Relaxed surfaces of Ru2TaO6 (Cmmm)

Miller indices refer to the conventional cell with roughly a = 6.5 Å, b = 19.6 Å, c = 3.1 Å. A slab's termination, or an adsorbate's site, needn't be the most stable one. Unless it was free, the lattice is the bulk crystal's, which may come from another functional.

A (010) slab (24 O, 8 Ru and 4 Ta atoms), relaxed in r2SCAN:
36
Lattice="3.1257 0 0 0 6.4719 0 0 0 33.8076" pbc="T T F"
O 0 0 7.465
Ta 1.563 0 8.601
O 1.563 1.982 8.724
O 1.563 4.489 8.724
Ru 0 3.236 8.945
O 0 0 9.972
O 0 3.236 10.797
Ru 0 0 11.958
O 1.563 1.256 11.992
Ru 1.563 3.236 12.033
O 1.563 5.216 11.992
O 0 3.236 13.277
O 0 0 14.019
O 1.563 1.959 15.243
Ru 0 3.236 15.163
O 1.563 4.513 15.243
Ta 1.563 0 15.284
O 0 0 16.543
O 0 3.236 17.264
Ta 1.563 3.236 18.523
Ru 0 0 18.644
O 1.563 1.277 18.565
O 1.563 5.195 18.565
O 0 3.236 19.789
O 0 0 20.53
Ru 1.563 0 21.774
O 1.563 1.98 21.815
Ru 0 3.236 21.849
O 1.563 4.492 21.815
O 0 0 23.01
O 0 3.236 23.836
Ru 0 0 24.862
O 1.563 1.253 25.083
O 1.563 5.218 25.083
Ta 1.563 3.236 25.207
O 0 3.236 26.343

A (010) slab with H added as an adsorbate (1 H, 48 O, 16 Ru and 8 Ta atoms, net moment 0.8 μB), relaxed in r2SCAN with the first 36 atoms held:
73
Lattice="6.2513 0 0 0 6.4719 0 0 0 33.8076" pbc="T T F"
O 0 0 6.215
O 3.126 0 6.215
Ta 1.563 0 7.351
Ta 4.688 0 7.351
O 1.563 1.982 7.474
O 4.688 1.982 7.474
O 1.563 4.489 7.474
O 4.688 4.489 7.474
Ru 0 3.236 7.695
Ru 3.126 3.236 7.695
O 0 0 8.722
O 3.126 0 8.722
O 0 3.236 9.547
O 3.126 3.236 9.547
Ru 0 0 10.708
Ru 3.126 0 10.708
O 1.563 1.256 10.742
O 4.688 1.256 10.742
O 1.563 5.216 10.742
O 4.688 5.216 10.742
Ru 1.563 3.236 10.783
Ru 4.688 3.236 10.783
O 0 3.236 12.027
O 3.126 3.236 12.027
O 0 0 12.769
O 3.126 0 12.769
Ru 0 3.236 13.913
Ru 3.126 3.236 13.913
Ta 1.563 0 14.034
Ta 4.688 0 14.034
O 1.563 1.959 13.993
O 4.688 1.959 13.993
O 1.563 4.513 13.993
O 4.688 4.513 13.993
O 0 0 15.293
O 3.126 0 15.293
O 0.017 3.236 16.01
O 3.146 3.236 16.007
O 1.504 1.284 17.315
O 4.623 1.286 17.321
Ta 1.701 3.236 17.277
Ta 4.827 3.236 17.289
O 1.504 5.188 17.315
O 4.623 5.186 17.321
Ru 3.088 0 17.402
Ru 6.214 0 17.388
O 0.016 3.236 18.564
O 3.136 3.236 18.562
O 3.107 0 19.281
O 6.234 0 19.272
Ru 1.529 0 20.522
Ru 4.7 0 20.522
O 1.56 1.977 20.574
O 4.691 1.976 20.571
Ru 0.003 3.236 20.623
Ru 3.13 3.236 20.616
O 1.56 4.495 20.574
O 4.691 4.496 20.571
O 3.117 0 21.75
O 6.243 0 21.764
O 3.12 3.236 22.599
O 6.235 3.236 22.602
Ru 3.124 0 23.593
Ru 6.248 0 23.798
O 4.682 1.249 23.894
O 1.583 1.256 23.868
O 1.583 5.216 23.868
O 4.682 5.223 23.894
Ta 1.421 3.236 23.996
Ta 4.548 3.236 23.994
O 3.045 3.236 25.122
O 6.171 3.236 25.12
H 0.019 0 25.413

A (010) slab with H added as an adsorbate (1 H, 48 O, 16 Ru and 8 Ta atoms, net moment 0.9 μB), relaxed in r2SCAN with the first 36 atoms held:
73
Lattice="6.2513 0 0 0 6.4719 0 0 0 33.8076" pbc="T T F"
O 0 0 6.215
O 3.126 0 6.215
Ta 1.563 0 7.351
Ta 4.688 0 7.351
O 1.563 1.982 7.474
O 4.688 1.982 7.474
O 1.563 4.489 7.474
O 4.688 4.489 7.474
Ru 0 3.236 7.695
Ru 3.126 3.236 7.695
O 0 0 8.722
O 3.126 0 8.722
O 0 3.236 9.547
O 3.126 3.236 9.547
Ru 0 0 10.708
Ru 3.126 0 10.708
O 1.563 1.256 10.742
O 4.688 1.256 10.742
O 1.563 5.216 10.742
O 4.688 5.216 10.742
Ru 1.563 3.236 10.783
Ru 4.688 3.236 10.783
O 0 3.236 12.027
O 3.126 3.236 12.027
O 0 0 12.769
O 3.126 0 12.769
Ru 0 3.236 13.913
Ru 3.126 3.236 13.913
Ta 1.563 0 14.034
Ta 4.688 0 14.034
O 1.563 1.959 13.993
O 4.688 1.959 13.993
O 1.563 4.513 13.993
O 4.688 4.513 13.993
O 0 0 15.293
O 3.126 0 15.293
O 3.164 3.24 15.998
O 6.243 3.24 16.013
Ta 1.679 3.242 17.211
O 1.496 1.291 17.302
O 4.621 1.29 17.342
Ta 4.812 3.242 17.322
O 1.496 5.192 17.303
O 4.621 5.193 17.344
Ru 3.081 0.006 17.405
Ru 6.21 0.006 17.404
O 3.104 3.245 18.533
O 0.027 3.243 18.566
O 3.093 0.009 19.296
O 6.234 0.009 19.294
Ru 4.669 0.012 20.541
O 4.68 1.985 20.544
Ru 3.132 3.245 20.539
O 4.68 4.51 20.548
Ru 1.546 0.011 20.557
O 1.555 1.998 20.595
Ru 6.237 3.248 20.594
O 1.556 4.496 20.597
O 3.115 0.016 21.795
O 6.229 0.016 21.774
O 3.154 3.227 22.576
O 6.117 3.241 22.657
Ru 6.236 0.001 23.634
Ru 3.127 0.005 23.669
Ta 1.52 3.246 23.662
O 1.557 5.198 23.717
O 1.552 1.282 23.766
O 4.711 5.18 23.921
O 4.713 1.291 23.965
Ta 4.512 3.239 24.017
O 2.958 3.244 25.083
O 0.008 3.266 25.21
H 0.152 2.636 25.921

A (010) slab (48 O, 16 Ru and 8 Ta atoms), relaxed in r2SCAN with the first 36 atoms held:
72
Lattice="6.2513 0 0 0 6.4719 0 0 0 33.8076" pbc="T T F"
O 0 0 6.215
O 3.126 0 6.215
Ta 1.563 0 7.351
Ta 4.688 0 7.351
O 1.563 1.982 7.474
O 4.688 1.982 7.474
O 1.563 4.489 7.474
O 4.688 4.489 7.474
Ru 0 3.236 7.695
Ru 3.126 3.236 7.695
O 0 0 8.722
O 3.126 0 8.722
O 0 3.236 9.547
O 3.126 3.236 9.547
Ru 0 0 10.708
Ru 3.126 0 10.708
O 1.563 1.256 10.742
O 4.688 1.256 10.742
O 1.563 5.216 10.742
O 4.688 5.216 10.742
Ru 1.563 3.236 10.783
Ru 4.688 3.236 10.783
O 0 3.236 12.027
O 3.126 3.236 12.027
O 0 0 12.769
O 3.126 0 12.769
Ru 0 3.236 13.913
Ru 3.126 3.236 13.913
Ta 1.563 0 14.034
Ta 4.688 0 14.034
O 1.563 1.959 13.993
O 4.688 1.959 13.993
O 1.563 4.513 13.993
O 4.688 4.513 13.993
O 0 0 15.293
O 3.126 0 15.293
O 0.016 3.236 16.006
O 3.144 3.236 16.006
O 1.499 1.285 17.317
O 4.624 1.285 17.319
Ta 1.697 3.236 17.277
Ta 4.823 3.236 17.284
O 1.499 5.187 17.317
O 4.624 5.187 17.319
Ru 3.086 0 17.394
Ru 6.212 0 17.394
O 0.013 3.236 18.56
O 3.135 3.236 18.559
O 3.107 0 19.281
O 6.233 0 19.281
Ru 1.551 0 20.526
Ru 4.677 0 20.526
O 1.564 1.979 20.575
O 4.69 1.979 20.574
Ru 0.006 3.236 20.613
Ru 3.131 3.236 20.613
O 1.564 4.493 20.575
O 4.69 4.493 20.574
O 3.116 0 21.762
O 6.242 0 21.763
O 3.12 3.236 22.596
O 6.245 3.236 22.597
Ru 3.125 0 23.615
Ru 6.251 0 23.616
O 1.567 1.255 23.838
O 4.692 1.255 23.839
O 1.567 5.217 23.838
O 4.692 5.217 23.839
Ta 1.503 3.236 23.969
Ta 4.628 3.236 23.969
O 3.093 3.236 25.107
O 6.218 3.236 25.107
